Relaxed point defects in CaGe2O5 (P-1)

Each is one defect in a periodic cell, named by the atoms that it adds and removes. Nearby atoms may have rearranged, and its site needn't be the most stable one. Unless it was free, the lattice is the bulk crystal's, which may come from another functional.

O in place of one Ge atom (Ca10Ge19O51, charge +1, atomic moments summing to 0.9 μB), loosely relaxed in r2SCAN:
80
Lattice="-0.1638 7.5981 -6.3408 0.7967 8.3058 6.306 9.2503 5.3065 0.0006" pbc="T T T"
O 1.408 8.679 -5.935
Ca 5.716 10.712 -4.913
O -0.034 6.599 -4.801
Ge 2.708 8.701 -4.719
O 2.887 7.239 -3.759
O 2.265 10.024 -3.652
O 6.684 12.532 -3.734
O 7.653 10.028 -3.649
Ge 8.384 11.734 -3.162
Ge 2.953 11.761 -3.238
O 9.189 13.413 -2.904
O 5.299 8.192 -2.732
O 3.66 13.465 -2.726
O 0.83 5.625 -2.622
O 4.644 11.015 -2.621
O 8.345 16.16 -2.525
Ge 0.958 4.161 -1.66
Ge 4.855 9.541 -1.689
Ge 3.2 14.815 -1.693
O 3.713 6.324 -1.568
O 2.055 11.556 -1.632
O 7.546 11.556 -1.554
Ca 5.704 12.906 -1.563
O 5.882 16.918 -1.584
Ca 1.779 7.59 -1.491
O 8.457 15.093 -1.542
Ca 9.392 18.094 -1.462
Ca 7.187 7.521 -1.412
O 7.247 14.657 -0.889
O 4.906 3.908 -0.771
O 1.724 14.487 -0.774
O 8.753 9.163 -0.709
O 3.378 9.276 -0.734
O 2.283 4.182 -0.485
O 4.521 14.841 -0.499
O 6.099 9.512 -0.417
Ge 3.814 5.304 -0.055
Ge 2.374 10.754 -0.098
Ge 7.686 10.583 -0.003
Ge 6.074 15.999 -0.03
Ge 9.866 21.176 -0.019
O 1.089 9.338 0.319
O 5.405 6.405 0.383
O 9.219 11.686 0.394
O 3.826 11.758 0.418
O 7.654 17.05 0.383
O 2.711 6.699 0.703
O 8.144 6.68 0.737
O 1.186 11.994 0.713
O 6.596 12.029 0.692
O 4.983 17.356 0.693
Ca 4.257 8.316 1.374
O 2.141 9.508 1.418
Ca 8.113 13.702 1.373
O 3.961 4.363 1.506
Ca 2.679 13.704 1.45
O 6.198 14.945 1.456
Ca 0.366 2.93 1.619
Ge 1.239 6.361 1.627
Ge 6.662 6.393 1.647
O 7.776 9.606 1.576
Ge 5.145 11.74 1.63
Ge 8.933 16.999 1.624
O 5.187 10.231 2.53
O 1.398 4.89 2.578
O 9.048 15.542 2.614
O 0.736 7.694 2.686
O 6.129 7.732 2.673
O 4.633 13.054 2.672
Ge 6.838 9.445 3.136
Ge 5.365 14.778 3.116
Ge 1.412 9.393 3.226
O 3.139 8.664 3.631
O 2.198 11.101 3.576
O 7.631 11.148 3.602
O 7.037 13.974 3.662
Ge 7.191 12.511 4.637
Ca 4.161 10.55 4.848
O 9.855 14.541 4.804
O 8.457 12.479 5.894

O in place of one Ge atom (Ca10Ge19O51, charge +3, atomic moments summing to 0.9 μB), loosely relaxed in r2SCAN:
80
Lattice="-0.1638 7.5981 -6.3408 0.7967 8.3058 6.306 9.2503 5.3065 0.0006" pbc="T T T"
O 1.43 8.739 -5.972
Ca 5.656 10.714 -4.906
O 0.081 6.883 -4.653
Ge 2.686 8.711 -4.701
O 2.898 7.229 -3.773
O 7.63 10.018 -3.744
O 6.712 12.507 -3.729
O 2.22 10.017 -3.628
O 9.289 13.171 -3.49
Ge 2.925 11.758 -3.222
Ge 8.274 11.581 -3.09
O 5.295 8.201 -2.743
O 3.607 13.477 -2.688
O 0.75 5.608 -2.621
O 4.625 11.018 -2.615
O 8.402 16.024 -2.443
O 8.407 14.862 -1.754
Ge 0.949 4.141 -1.659
Ge 4.838 9.539 -1.684
Ge 3.187 14.842 -1.661
O 3.722 6.319 -1.567
O 2.031 11.551 -1.621
O 5.88 16.884 -1.583
Ca 1.813 7.566 -1.529
O 7.528 11.601 -1.494
Ca 5.627 12.885 -1.533
Ca 9.45 18.178 -1.469
Ca 7.161 7.534 -1.417
O 7.372 14.61 -0.865
O 4.922 3.911 -0.733
O 8.726 9.18 -0.717
O 3.363 9.268 -0.735
O 1.731 14.546 -0.66
O 2.256 4.189 -0.471
O 4.54 14.84 -0.494
O 6.093 9.527 -0.414
Ge 2.378 10.756 -0.094
Ge 0.004 0.086 -0.041
Ge 3.816 5.313 -0.041
Ge 7.669 10.579 0.047
Ge 6.025 16.025 0
O 1.069 9.339 0.322
O 7.651 17.022 0.326
O 5.415 6.395 0.417
O 9.205 11.668 0.429
O 3.826 11.769 0.412
O 2.702 6.707 0.686
O 8.153 6.728 0.726
O 1.18 12.019 0.711
O 6.596 12.017 0.727
O 4.962 17.369 0.706
Ca 4.253 8.294 1.393
O 2.136 9.516 1.399
O 6.236 14.94 1.439
Ca 0.441 3.035 1.451
O 3.922 4.368 1.521
Ca 8.121 13.644 1.46
Ca 2.698 13.676 1.5
Ge 1.251 6.368 1.638
O 7.776 9.59 1.622
Ge 5.128 11.744 1.637
Ge 8.922 16.941 1.565
Ge 6.694 6.386 1.655
O 5.16 10.232 2.539
O 1.378 4.897 2.596
O 9.047 15.533 2.6
O 0.774 7.69 2.727
O 6.183 7.711 2.719
O 4.639 13.064 2.676
Ge 6.778 9.486 3.128
Ge 5.382 14.778 3.116
Ge 1.432 9.418 3.202
O 2.212 11.135 3.532
O 3.141 8.683 3.657
O 7.644 11.124 3.673
O 7.046 13.963 3.681
Ge 7.214 12.519 4.687
O 9.859 14.625 4.769
Ca 4.154 10.569 4.853
O 8.516 12.526 5.937

O in place of one Ge atom (Ca10Ge19O51, charge -1, atomic moments summing to 0.9 μB), loosely relaxed in r2SCAN:
80
Lattice="-0.1638 7.5981 -6.3408 0.7967 8.3058 6.306 9.2503 5.3065 0.0006" pbc="T T T"
O 1.394 8.688 -5.933
Ca 5.683 10.725 -4.885
O -0.029 6.581 -4.834
Ge 2.68 8.687 -4.704
O 2.892 7.222 -3.769
O 2.245 10.033 -3.658
O 6.676 12.558 -3.724
O 7.616 10.057 -3.626
Ge 2.958 11.747 -3.161
Ge 8.38 11.746 -3.183
O 9.253 13.401 -3.05
O 5.304 8.175 -2.697
O 3.701 13.45 -2.665
O 0.814 5.629 -2.629
O 4.658 10.967 -2.628
O 8.23 16.111 -2.445
O 7.802 14.799 -2.097
Ge 3.198 14.803 -1.652
Ge 0.971 4.224 -1.591
O 3.678 6.286 -1.571
Ge 4.821 9.516 -1.645
O 5.822 16.855 -1.595
Ca 7.238 7.524 -1.463
Ca 1.702 7.639 -1.482
O 2.123 11.533 -1.547
O 7.588 11.621 -1.539
Ca 5.646 12.832 -1.442
Ca 9.423 17.993 -1.392
O 1.688 14.462 -0.798
O 7.19 14.649 -0.787
O 4.91 3.903 -0.744
O 3.362 9.171 -0.729
O 8.737 9.187 -0.699
O 2.266 4.218 -0.379
O 6.111 9.543 -0.413
O 4.452 14.833 -0.39
O 0.72 9.39 -0.297
Ge 3.826 5.329 -0.019
Ge 2.11 10.483 -0.035
Ge 7.7 10.616 0.014
Ge 6.034 15.994 -0.016
O 3.907 11.767 0.313
O 5.417 6.391 0.362
O 9.302 11.641 0.367
O 7.598 17.099 0.401
O 8.143 6.692 0.709
O 1.135 12.02 0.719
O 6.676 12.059 0.74
O 4.955 17.367 0.708
O 2.762 6.712 0.762
Ca 8.301 13.823 1.126
Ca 4.234 8.42 1.4
Ca 2.695 13.637 1.408
O 6.251 14.966 1.479
Ca 0.371 2.948 1.614
O 3.956 4.38 1.556
Ge 6.66 6.41 1.635
O 7.819 9.663 1.593
O 2.487 9.797 1.623
Ge 5.137 11.758 1.571
Ge 8.899 17.031 1.624
Ge 1.276 6.371 1.651
O 6.113 7.812 2.549
O 1.399 4.916 2.65
O 0.793 7.778 2.593
O 5.25 10.308 2.576
O 4.645 13.066 2.65
O 9.09 15.576 2.596
Ge 1.53 9.465 3.144
Ge 6.851 9.476 3.144
Ge 5.373 14.76 3.126
O 3.201 8.66 3.717
O 7.69 11.102 3.71
O 2.225 11.16 3.712
O 7.039 13.977 3.697
Ge 7.199 12.511 4.652
O 9.901 14.531 4.738
Ca 4.166 10.572 4.85
O 8.452 12.506 5.918
Ge 10.03 13.583 6.28

O in place of one Ge atom (Ca10Ge19O51, charge -3, atomic moments summing to 0.9 μB), loosely relaxed in r2SCAN:
80
Lattice="-0.1638 7.5981 -6.3408 0.7967 8.3058 6.306 9.2503 5.3065 0.0006" pbc="T T T"
O 1.378 8.692 -5.927
Ca 5.667 10.668 -4.915
O -0.035 6.675 -4.763
Ge 2.684 8.698 -4.713
O 6.669 12.487 -3.757
O 2.847 7.267 -3.697
O 7.615 9.999 -3.666
O 2.244 10.039 -3.648
O 8.569 14.321 -3.377
Ge 8.317 11.656 -3.176
Ge 2.965 11.763 -3.152
Ge 4.564 6.478 -3.141
O 5.291 8.207 -2.675
O 3.703 13.478 -2.669
O 0.781 5.656 -2.601
O 4.656 10.976 -2.621
O 8.385 16.347 -2.625
O 8.989 13.318 -2.518
Ge 0.975 4.236 -1.572
Ge 4.827 9.539 -1.625
O 7.452 11.446 -1.569
Ge 3.14 14.781 -1.625
O 5.838 16.902 -1.56
O 3.681 6.316 -1.528
Ca 7.252 7.548 -1.487
O 2.159 11.573 -1.535
Ca 5.68 12.895 -1.45
Ca 1.74 7.696 -1.417
Ca 9.376 17.913 -1.416
O 1.619 14.446 -0.79
O 6.967 14.524 -0.814
O 4.901 3.92 -0.72
O 3.376 9.197 -0.701
O 8.737 9.186 -0.704
O 2.274 4.258 -0.372
O 6.073 9.489 -0.361
O 0.778 9.485 -0.266
O 4.3 14.842 -0.293
Ge 6.064 15.848 -0.076
Ge 3.863 5.361 0.027
Ge 2.19 10.548 0.011
Ge 7.648 10.599 0.018
O 9.287 11.665 0.313
O 3.863 11.741 0.379
O 7.627 17.049 0.377
O 5.419 6.389 0.488
O 8.096 6.724 0.578
O 6.621 12.054 0.73
O 4.962 17.321 0.702
O 2.761 6.749 0.764
O 1.183 12.057 0.757
Ca 8.243 13.881 0.913
Ca 4.295 8.41 1.446
Ca 2.691 13.711 1.42
Ca 0.366 3.069 1.635
O 3.95 4.36 1.568
Ge 1.25 6.407 1.616
O 7.772 9.701 1.556
Ge 5.126 11.739 1.627
O 6.207 14.991 1.57
Ge 8.92 16.985 1.577
Ge 6.771 6.429 1.72
O 2.526 9.798 1.662
O 0.757 7.812 2.534
O 1.44 4.979 2.631
O 6.144 7.793 2.635
O 5.272 10.292 2.618
O 9.094 15.558 2.58
O 4.618 13.071 2.681
Ge 1.519 9.452 3.136
Ge 6.955 9.433 3.216
O 3.178 8.64 3.738
O 2.218 11.164 3.741
O 7.673 11.198 3.675
O 7.007 14.034 3.801
Ge 7.2 12.538 4.686
O 9.889 14.495 4.716
Ca 4.177 10.554 4.87
O 8.432 12.487 5.971
Ge 10 13.586 6.294

O in place of one Ge atom (Ca10Ge19O51, charge -5, atomic moments summing to 0.9 μB), loosely relaxed in r2SCAN:
80
Lattice="-0.1638 7.5981 -6.3408 0.7967 8.3058 6.306 9.2503 5.3065 0.0006" pbc="T T T"
O 0.824 7.431 -4.882
Ge 2.426 8.553 -4.873
Ca 5.863 10.743 -4.676
O 8.29 10.563 -4.568
O 2.205 9.982 -3.794
O 2.907 7.265 -3.694
O 6.467 12.665 -3.708
Ge 4.473 6.433 -3.159
O 6.957 9.274 -3.23
Ge 2.923 11.654 -3.221
O 9.142 13.86 -2.868
O 3.646 13.386 -2.65
O 4.588 10.893 -2.597
O 8.411 16.443 -2.475
O 0.926 5.605 -2.442
O 5.172 8.013 -2.444
Ca 1.653 7.534 -1.675
Ge 3.224 14.765 -1.657
O 3.628 6.141 -1.554
Ca 7.259 7.632 -1.567
Ge 4.814 9.484 -1.573
O 2.023 11.446 -1.64
Ca 5.755 12.794 -1.57
Ge 8.624 14.895 -1.624
O 5.863 16.847 -1.574
Ge 1.012 4.188 -1.508
O 7.327 11.323 -1.497
Ca 9.443 18.144 -1.295
O 3.25 9.136 -0.79
O 1.682 14.531 -0.832
O 4.986 3.9 -0.67
O 7.131 14.529 -0.725
O 8.803 9.131 -0.571
O 4.496 14.792 -0.43
O 2.319 4.179 -0.296
O 0.623 9.429 -0.337
O 5.968 9.387 -0.217
Ge 0.152 0.208 -0.092
O 1.683 1.517 -0.043
Ge 3.852 5.299 0.031
Ge 2.215 10.528 -0.049
Ge 7.649 10.608 0.029
Ge 6.038 15.948 0.026
O 3.879 11.592 0.261
O 7.635 16.994 0.327
O 5.406 6.437 0.36
O 9.25 11.732 0.376
O 8.148 6.775 0.645
O 1.179 11.859 0.656
O 4.883 17.245 0.734
O 2.797 6.715 0.776
O 6.601 12.077 0.868
Ca 4.331 8.392 1.4
Ca 8.12 13.735 1.401
O 2.493 9.655 1.542
O 4.02 4.357 1.587
Ge 1.278 6.377 1.6
Ge 6.701 6.418 1.616
O 7.832 9.772 1.634
Ge 5.041 11.74 1.586
O 6.211 14.987 1.579
Ca 0.332 2.973 1.659
Ca 2.248 13.655 1.738
Ge 8.856 17.104 1.676
O 9.192 15.513 2.454
O 1.422 4.915 2.571
O 0.824 7.744 2.606
O 6.265 7.852 2.59
O 5.25 10.324 2.639
O 4.492 13.071 2.588
Ge 1.564 9.474 3.087
Ge 6.93 9.543 3.211
O 3.23 8.625 3.688
O 2.255 11.176 3.658
O 7.009 13.96 3.679
O 7.703 11.218 3.771
O 9.847 14.551 4.616
Ge 7.261 12.601 4.76
Ca 4.207 10.572 4.908
O 8.57 12.658 5.957

Ca in place of one O atom (Ca11Ge20O49, charge +2), loosely relaxed in r2SCAN:
80
Lattice="-0.1638 7.5981 -6.3408 0.7967 8.3058 6.306 9.2503 5.3065 0.0006" pbc="T T T"
O 1.446 8.729 -5.938
Ca 5.685 10.741 -4.899
Ge 2.832 8.734 -4.775
O -0.068 6.839 -4.716
Ca 0.238 8.912 -3.957
O 2.18 10.093 -3.802
O 7.607 10.071 -3.765
O 2.816 7.338 -3.706
O 6.67 12.595 -3.702
Ge 4.508 6.486 -3.144
Ge 8.266 11.674 -3.073
Ge 2.953 11.769 -3.139
O 0.753 5.67 -2.686
O 5.263 8.182 -2.649
O 4.602 10.947 -2.625
O 3.677 13.45 -2.632
O 8.927 13.26 -2.194
Ge 0.936 4.203 -1.764
Ge 4.778 9.513 -1.602
O 7.326 11.345 -1.556
O 2.028 11.469 -1.593
Ge 3.186 14.824 -1.646
O 5.929 16.836 -1.617
O 3.659 6.281 -1.546
Ca 7.184 7.516 -1.486
Ca 5.628 12.848 -1.45
Ge 8.573 15.058 -1.534
Ca 9.448 18.106 -1.436
Ca 1.735 7.477 -1.267
O 8.703 9.183 -0.829
O 1.68 14.486 -0.751
O 4.893 3.892 -0.741
O 3.27 9.185 -0.743
O 7.084 14.502 -0.675
O 2.231 4.239 -0.522
O 4.408 14.89 -0.362
O 6.005 9.443 -0.285
O 0.595 9.513 -0.245
Ge 3.819 5.312 -0.019
Ge 7.584 10.537 0.037
Ge 2.19 10.587 -0.003
Ge 6.059 15.902 -0.031
O 3.804 11.727 0.316
O 7.684 16.98 0.288
O 5.38 6.389 0.366
O 9.261 11.522 0.413
O 5.066 17.388 0.634
O 8.136 6.749 0.714
O 1.169 12.053 0.724
O 2.721 6.708 0.773
O 6.596 11.976 0.797
Ca 0.738 3.569 1.032
Ca 4.224 8.391 1.409
Ca 8.043 13.739 1.41
Ca 2.636 13.757 1.411
O 3.894 4.361 1.538
Ge 6.623 6.42 1.612
O 7.851 9.537 1.612
O 2.382 9.665 1.552
Ge 5.027 11.764 1.591
O 6.146 15.02 1.565
Ge 8.914 16.995 1.572
Ge 1.237 6.448 1.695
O 5.179 10.295 2.57
O 4.545 13.094 2.639
O 9.064 15.587 2.61
O 1.408 4.996 2.692
O 0.7 7.788 2.671
O 6.172 7.759 2.665
Ge 1.494 9.471 3.125
Ge 6.775 9.515 3.08
O 2.256 11.153 3.583
O 3.165 8.65 3.691
O 7.679 11.09 3.659
O 6.996 13.939 3.676
Ge 7.162 12.482 4.637
Ca 4.184 10.542 4.802
O 9.91 14.597 4.751
O 8.441 12.499 5.896
Ge 9.972 13.565 6.209

Ca in place of one O atom (Ca11Ge20O49, charge +4), loosely relaxed in r2SCAN:
80
Lattice="-0.1638 7.5981 -6.3408 0.7967 8.3058 6.306 9.2503 5.3065 0.0006" pbc="T T T"
Ca 2.054 8.257 -5.591
O 4.26 9.057 -5.427
Ca 5.815 10.799 -5.08
O 0.141 6.95 -4.846
O 2.256 9.966 -3.878
O 7.756 10.178 -3.913
O 6.711 12.554 -3.792
O 2.952 7.353 -3.706
Ge 3.796 9.014 -3.673
Ge 2.849 11.775 -3.26
Ge 8.377 11.796 -3.189
O 4.496 10.717 -2.808
O 0.787 5.665 -2.659
O 3.676 13.402 -2.657
O 5.066 8.331 -2.561
O 9.058 13.454 -2.643
O 8.418 16.24 -2.639
Ge 3.152 14.779 -1.721
Ge 0.953 4.208 -1.648
O 3.598 6.087 -1.627
O 2.043 11.442 -1.649
O 7.458 11.449 -1.636
Ca 5.693 12.885 -1.58
Ge 8.532 14.797 -1.643
O 5.89 16.92 -1.555
Ca 7.163 7.612 -1.471
Ca 9.419 18.055 -1.529
Ca 1.729 7.436 -1.436
Ge 4.748 9.814 -1.259
O 4.874 3.88 -0.755
O 3.189 9.108 -0.817
O 1.659 14.508 -0.783
O 7.035 14.521 -0.75
O 8.735 9.2 -0.734
O 2.22 4.097 -0.399
O 0.519 9.455 -0.361
O 6.143 9.45 -0.3
O 4.293 15.006 -0.348
Ge 2.081 10.458 -0.106
Ge 3.778 5.279 -0.005
Ge 7.723 10.64 -0.01
O 4.137 11.363 -0.013
Ge 6.063 15.972 0.005
O 9.261 11.741 0.35
O 7.699 16.948 0.342
O 5.357 6.398 0.354
O 8.083 6.696 0.632
O 1.189 11.949 0.643
O 2.71 6.695 0.711
O 6.683 12.069 0.673
Ge 5.185 11.618 1.439
Ca 8.094 13.754 1.424
Ca 0.332 3.151 1.501
Ca 4.211 8.309 1.476
O 2.372 9.668 1.507
Ca 2.552 13.545 1.515
O 3.981 4.385 1.554
Ge 6.62 6.427 1.603
Ge 1.229 6.459 1.641
O 7.796 9.679 1.55
O 6.184 15.013 1.58
Ge 8.958 16.976 1.591
O 5.271 10.206 2.479
O 4.571 12.921 2.481
O 1.378 4.972 2.586
O 6.174 7.716 2.711
O 0.776 7.787 2.738
O 9.093 15.588 2.685
Ge 6.911 9.429 3.139
Ge 1.553 9.498 3.14
Ge 5.268 14.601 3.105
O 2.221 11.25 3.51
O 7.64 11.163 3.559
O 3.222 8.688 3.698
O 6.987 13.996 3.698
Ca 4.283 10.736 4.491
Ge 7.078 12.469 4.554
O 1.019 9.402 4.988
O 8.336 12.395 5.846
Ge 9.712 13.46 6.176

Ca in place of one O atom (Ca11Ge20O49, charge -2), loosely relaxed in r2SCAN:
80
Lattice="-0.1638 7.5981 -6.3408 0.7967 8.3058 6.306 9.2503 5.3065 0.0006" pbc="T T T"
Ge -0.143 7.633 -6.31
O 1.408 8.73 -5.935
Ca 5.675 10.614 -4.893
O 0.044 6.675 -4.771
Ge 2.69 8.68 -4.717
O 2.833 7.223 -3.771
O 2.187 10.025 -3.702
O 7.635 10.094 -3.685
O 6.715 12.509 -3.689
Ge 2.911 11.7 -3.193
Ge 8.411 11.752 -3.179
O 5.246 8.096 -2.791
O 8.585 16.181 -2.764
O 4.628 10.828 -2.681
O 0.821 5.655 -2.631
O 9.18 13.372 -2.597
O 3.806 13.161 -2.527
Ge 2.971 14.691 -2.067
Ge 1.013 4.152 -1.768
Ge 4.708 9.383 -1.72
Ge 8.65 14.796 -1.731
O 3.703 6.21 -1.608
O 2.044 11.469 -1.571
O 5.878 16.748 -1.648
Ca 7.123 7.416 -1.5
O 7.567 11.503 -1.547
Ca 5.632 12.719 -1.378
Ca 9.405 18.009 -1.277
Ca 1.752 7.371 -1.228
O 8.746 8.97 -1.015
O 7.108 14.473 -0.886
O 3.234 9.133 -0.787
O 1.633 14.496 -0.83
O 4.87 3.847 -0.745
O 4.304 14.769 -0.611
O 2.214 4.167 -0.451
O 5.983 9.337 -0.456
O 0.542 9.6 -0.374
Ge 7.664 10.314 -0.193
Ge 5.848 15.756 -0.162
Ge 3.851 5.244 -0.042
Ge 2.198 10.564 -0.011
O 5.642 6.167 0.144
O 3.852 11.598 0.315
O 7.69 16.982 0.359
O 0.573 6.765 0.606
O 4.959 17.268 0.649
O 3.112 6.714 0.7
O 1.214 12.019 0.779
O 8.218 6.794 0.89
O 6.589 12.139 0.923
Ca 2.72 13.768 1.188
Ca 8.207 13.969 1.217
Ca 0.543 3.119 1.298
Ca 4.263 8.539 1.344
O 6.103 14.895 1.416
O 3.948 4.281 1.523
O 2.225 9.52 1.501
Ge 6.673 6.294 1.586
Ge 5.041 11.742 1.648
Ge 8.925 17.051 1.621
Ge 1.835 6.762 2.041
Ca 8.448 11.256 2.145
O 1.424 4.976 2.549
O 5.924 7.537 2.587
O 5.011 10.307 2.629
O 4.438 13.082 2.606
O 9.035 15.64 2.65
O 9.724 13.189 2.834
Ge 6.791 9.235 3.03
Ge 5.283 14.7 3.067
Ge 1.442 9.471 3.217
O 2.283 11.163 3.475
O 6.971 13.902 3.602
O 3.11 8.838 3.858
O 7.697 11.171 4.104
Ca 4.205 10.517 4.835
Ge 7.205 12.655 4.84
O 9.868 14.663 4.862
O 8.433 12.652 6.13

Ca in place of one O atom (Ca11Ge20O49, charge +3, atomic moments summing to 0.7 μB), loosely relaxed in r2SCAN:
80
Lattice="-0.1638 7.5981 -6.3408 0.7967 8.3058 6.306 9.2503 5.3065 0.0006" pbc="T T T"
O 1.45 8.729 -5.931
Ca 5.66 10.763 -4.894
Ge 2.84 8.738 -4.775
O 9.174 12.162 -4.706
Ca 0.235 8.924 -3.966
O 7.583 10.047 -3.805
O 2.171 10.088 -3.804
O 2.822 7.346 -3.702
O 6.677 12.599 -3.703
Ge 4.512 6.498 -3.147
Ge 8.247 11.637 -3.113
Ge 2.921 11.761 -3.143
O 0.737 5.687 -2.696
O 5.267 8.187 -2.657
O 4.579 10.947 -2.626
O 3.636 13.445 -2.629
O 8.948 13.285 -2.182
Ge 0.937 4.212 -1.783
Ge 4.783 9.513 -1.606
O 1.974 11.428 -1.603
O 7.341 11.37 -1.574
Ge 3.177 14.832 -1.648
O 5.967 16.848 -1.625
O 3.678 6.282 -1.544
Ca 7.189 7.529 -1.489
Ca 5.582 12.811 -1.468
Ge 8.584 14.885 -1.36
Ca 9.454 18.152 -1.428
Ca 1.781 7.463 -1.276
O 8.703 9.202 -0.846
O 4.89 3.894 -0.73
O 3.282 9.196 -0.731
O 1.682 14.499 -0.736
O 7.028 14.454 -0.676
O 2.231 4.253 -0.543
O 4.411 14.896 -0.374
O 6.019 9.457 -0.298
O 0.636 9.486 -0.174
Ge 3.816 5.314 -0.015
Ge 7.594 10.548 0.022
Ge 2.246 10.623 0.016
Ge 6.042 15.903 -0.037
O 7.751 16.883 0.211
O 3.804 11.756 0.294
O 5.378 6.394 0.38
O 9.243 11.554 0.419
O 5.078 17.391 0.631
O 8.143 6.759 0.711
O 1.181 12.055 0.727
O 2.714 6.702 0.772
O 6.587 11.972 0.784
Ca 0.748 3.561 0.99
Ca 4.222 8.372 1.418
Ca 2.633 13.778 1.415
O 3.871 4.359 1.538
O 2.391 9.663 1.55
Ca 8.013 13.685 1.52
Ge 6.632 6.427 1.609
O 7.858 9.543 1.614
Ge 5.02 11.781 1.58
O 6.156 15.028 1.561
Ge 8.923 16.966 1.554
Ge 1.232 6.441 1.696
O 5.149 10.304 2.553
O 4.547 13.106 2.631
O 9.068 15.572 2.607
O 1.378 4.974 2.683
O 0.725 7.773 2.701
O 6.226 7.763 2.687
Ge 6.744 9.56 3.049
Ge 1.504 9.473 3.127
O 7.669 11.115 3.643
O 2.259 11.166 3.563
O 3.176 8.664 3.697
O 6.992 13.946 3.688
Ge 7.156 12.491 4.651
Ca 4.182 10.55 4.801
O 9.921 14.616 4.754
O 8.441 12.508 5.902
Ge 9.972 13.58 6.204

Ca in place of one O atom (Ca11Ge20O49, charge -1, atomic moments summing to 0.8 μB), loosely relaxed in r2SCAN:
80
Lattice="-0.1638 7.5981 -6.3408 0.7967 8.3058 6.306 9.2503 5.3065 0.0006" pbc="T T T"
Ge -0.152 7.64 -6.278
O 1.438 8.713 -5.957
Ca 5.653 10.648 -4.862
O 0.03 6.685 -4.745
Ge 2.704 8.698 -4.71
O 2.851 7.247 -3.749
O 2.191 10.066 -3.723
O 7.61 10.069 -3.699
O 6.707 12.513 -3.689
Ge 8.388 11.732 -3.169
Ge 2.889 11.773 -3.2
O 5.241 8.145 -2.787
O 8.584 16.181 -2.779
O 0.814 5.595 -2.662
O 4.6 10.918 -2.639
O 3.703 13.37 -2.61
O 9.171 13.355 -2.601
Ge 1.013 4.112 -1.756
Ge 4.708 9.434 -1.715
Ge 3.157 14.76 -1.683
Ge 8.662 14.792 -1.748
O 5.822 16.677 -1.656
O 3.725 6.195 -1.63
O 2.059 11.535 -1.58
O 7.534 11.483 -1.558
Ca 7.126 7.425 -1.513
Ca 1.785 7.38 -1.352
Ca 5.633 12.76 -1.432
Ca 9.413 18.041 -1.294
O 8.748 8.957 -1.002
O 7.133 14.486 -0.872
O 3.223 9.163 -0.801
O 1.666 14.489 -0.756
O 4.859 3.815 -0.734
O 2.226 4.15 -0.452
O 5.969 9.347 -0.445
O 0.557 9.624 -0.402
O 4.407 14.755 -0.396
Ge 7.651 10.311 -0.182
Ge 3.854 5.224 -0.069
Ge 6.01 15.851 -0.078
Ge 2.193 10.58 -0.028
O 5.656 6.127 0.119
O 3.816 11.63 0.32
O 7.65 16.966 0.348
O 0.462 6.744 0.464
O 3.091 6.717 0.607
O 4.98 17.293 0.669
O 1.173 12.014 0.77
O 8.229 6.788 0.874
O 6.576 12.132 0.9
Ca 8.23 13.93 1.174
Ca 0.539 3.141 1.297
Ca 4.23 8.506 1.363
Ca 2.661 13.722 1.362
O 3.96 4.346 1.548
O 2.2 9.515 1.49
O 6.198 14.933 1.47
Ge 6.678 6.284 1.561
Ge 5.029 11.739 1.634
Ge 8.899 17.018 1.621
Ge 1.713 6.755 1.805
Ca 8.386 11.263 2.16
O 1.414 5.037 2.527
O 5.946 7.535 2.553
O 4.987 10.301 2.616
O 4.478 13.089 2.606
O 9.033 15.6 2.638
O 9.748 13.118 2.827
Ge 6.78 9.221 3.037
Ge 5.323 14.712 3.069
Ge 1.437 9.416 3.195
O 2.297 11.086 3.522
O 6.998 13.884 3.617
O 3.132 8.649 3.741
O 7.672 11.148 4.14
Ca 4.203 10.475 4.814
O 9.88 14.605 4.841
Ge 7.199 12.647 4.873
O 8.453 12.625 6.142

Ca in place of one Ge atom (Ca11Ge19O50, charge -2), loosely relaxed in r2SCAN:
80
Lattice="-0.1638 7.5981 -6.3408 0.7967 8.3058 6.306 9.2503 5.3065 0.0006" pbc="T T T"
O 1.672 8.894 -5.97
Ca 5.789 10.773 -4.955
Ge 2.823 8.77 -4.675
O 9.114 11.59 -4.657
O 2.883 7.255 -3.756
O 6.674 12.578 -3.689
O 2.269 10.02 -3.557
O 7.538 9.893 -3.498
Ge 2.976 11.754 -3.18
Ge 8.363 11.687 -3.097
O 3.769 13.45 -2.785
O 5.266 8.141 -2.656
O 9.095 13.467 -2.734
O 4.67 10.98 -2.614
O 8.45 16.274 -2.639
O 0.815 5.718 -2.44
Ge 4.824 9.516 -1.658
Ge 3.253 14.768 -1.712
Ge 8.648 14.809 -1.685
Ge 0.978 4.176 -1.644
O 3.67 6.249 -1.563
O 2.103 11.565 -1.587
O 5.948 16.929 -1.556
Ca 7.246 7.547 -1.462
Ca 1.829 7.57 -1.514
O 7.496 11.57 -1.518
Ca 5.644 12.858 -1.467
Ca 9.431 18.153 -1.461
O 4.733 3.863 -0.837
O 1.893 14.237 -0.799
O 3.343 9.202 -0.749
O 8.734 9.219 -0.73
O 7.185 14.503 -0.744
O 0.703 9.484 -0.482
O 4.561 14.856 -0.491
O 6.074 9.506 -0.397
O 2.18 4.196 -0.339
Ge 2.235 10.615 -0.052
Ge 3.767 5.276 -0.014
Ge 7.65 10.595 0.015
Ge 6.117 15.934 -0.023
O 7.704 17.015 0.302
O 3.811 11.705 0.359
O 9.182 11.726 0.445
O 5.324 6.355 0.454
O 2.7 6.707 0.707
O 1.15 11.991 0.693
O 6.542 12.009 0.712
O 7.991 6.974 0.763
O 5.152 17.347 0.799
Ca 0.454 3.057 1.424
Ca 4.24 8.352 1.429
Ca 2.638 13.663 1.424
O 3.937 4.281 1.519
O 2.389 9.641 1.481
O 7.781 9.645 1.549
Ca 8.056 13.64 1.476
O 6.215 14.961 1.526
Ge 1.236 6.401 1.647
Ge 5.061 11.694 1.62
Ge 8.906 17.035 1.607
Ge 6.631 6.443 1.676
O 9.07 15.492 2.403
O 1.435 4.937 2.602
O 5.214 10.231 2.577
O 4.619 13.069 2.618
O 0.79 7.743 2.696
O 6.115 7.76 2.749
Ge 1.521 9.523 3.06
Ge 6.908 9.456 3.143
Ge 5.341 14.758 3.134
O 7.616 11.189 3.52
O 2.346 11.316 3.462
O 3.21 8.632 3.652
O 7.001 13.955 3.718
O 0.769 9.617 4.619
Ge 7.062 12.44 4.638
Ca 4.096 10.437 4.918
O 8.212 12.317 5.933
Ca 0.798 8.306 6.305
